Relaxed structures: Pm-3m HoTl(110) on Fm-3m SrO(100)

2 cells of HoTl(110) on 3 of SrO(100), with [001] along [011]; the film is strained by +3.5% and −2.4% in the plane and +0.5% along its normal. The learned potential PET-MAD placed the film on the substrate, for up to three pairs of terminations. DFT then relaxed up to 6 Å on each side of the interface, with the rest of the substrate held and the rest of the film rigid, and the same atoms of each slab alone.

The interface (10 Ho, 21 O, 21 Sr and 10 Tl atoms), relaxed in r2SCAN+rVV10:
62
Lattice="3.6408 0 0 0 10.9224 0 0 0 43.2" pbc="T T F"
Sr 3.64 0 6.87
O 1.819 1.816 6.941
Sr 3.64 3.641 6.87
O 1.819 5.457 6.941
Sr 3.64 7.282 6.87
O 1.819 9.098 6.941
O 3.639 0.001 9.422
Sr 1.821 1.822 9.421
O 3.639 3.642 9.422
Sr 1.821 5.463 9.421
O 3.639 7.283 9.422
Sr 1.821 9.104 9.421
Sr 0 0 12.002
O 1.82 1.82 12.002
Sr 0 3.641 12.002
O 1.82 5.461 12.002
Sr 0 7.282 12.002
O 1.82 9.102 12.002
O 0 0 14.576
Sr 1.82 1.82 14.576
O 0 3.641 14.576
Sr 1.82 5.461 14.576
O 0 7.282 14.576
Sr 1.82 9.102 14.576
Sr 0 0 17.151
O 1.82 1.82 17.151
Sr 0 3.641 17.151
O 1.82 5.461 17.151
Sr 0 7.282 17.151
O 1.82 9.102 17.151
Sr 1.821 5.442 19.622
O 0.001 3.559 19.718
O 0.001 7.349 19.69
Sr 1.821 1.822 19.781
Sr 1.821 9.097 19.763
O 0.001 10.918 19.907
O 1.822 5.442 21.933
Sr 0.002 7.109 22.242
Sr 0.002 3.813 22.334
Sr 0.003 10.901 22.586
O 1.823 8.938 22.725
O 1.823 1.954 22.787
Ho 1.823 8.427 24.923
Ho 1.823 2.305 24.992
Tl 0.004 5.594 25.373
Tl 0.003 10.818 25.765
Tl 0.004 7.571 27.94
Tl 0.004 2.211 27.965
Ho 1.824 4.884 27.963
Ho 1.824 10.361 28.2
Ho 1.824 2.277 30.684
Tl 0.004 5.008 30.684
Ho 1.824 7.739 30.684
Tl 0.004 10.469 30.684
Tl 0.001 2.288 33.359
Ho 1.824 5.016 33.367
Tl 0.001 7.75 33.359
Ho 1.824 10.477 33.367
Ho 1.819 2.288 36.035
Ho 1.819 7.749 36.035
Tl 3.639 5.016 36.196
Tl 3.639 10.477 36.196

The strained slab of Pm-3m HoTl(110) alone (10 Ho and 10 Tl atoms), relaxed in r2SCAN+rVV10:
20
Lattice="3.6408 0 0 0 10.9224 0 0 0 24" pbc="T T F"
Tl 0.005 0.197 6.56
Tl 0.005 5.658 6.559
Ho 1.826 2.818 6.66
Ho 1.826 8.279 6.661
Tl 0.004 2.361 9.283
Ho 1.825 5.09 9.35
Tl 0.005 7.822 9.283
Ho 1.825 10.551 9.35
Ho 1.825 2.119 11.966
Tl 0.005 4.85 11.966
Ho 1.825 7.581 11.966
Tl 0.005 10.311 11.966
Tl 0.002 2.13 14.641
Ho 1.825 4.858 14.649
Tl 0.002 7.591 14.641
Ho 1.825 10.319 14.649
Ho 1.82 2.13 17.317
Ho 1.82 7.591 17.317
Tl 3.64 4.858 17.478
Tl 3.64 10.319 17.478
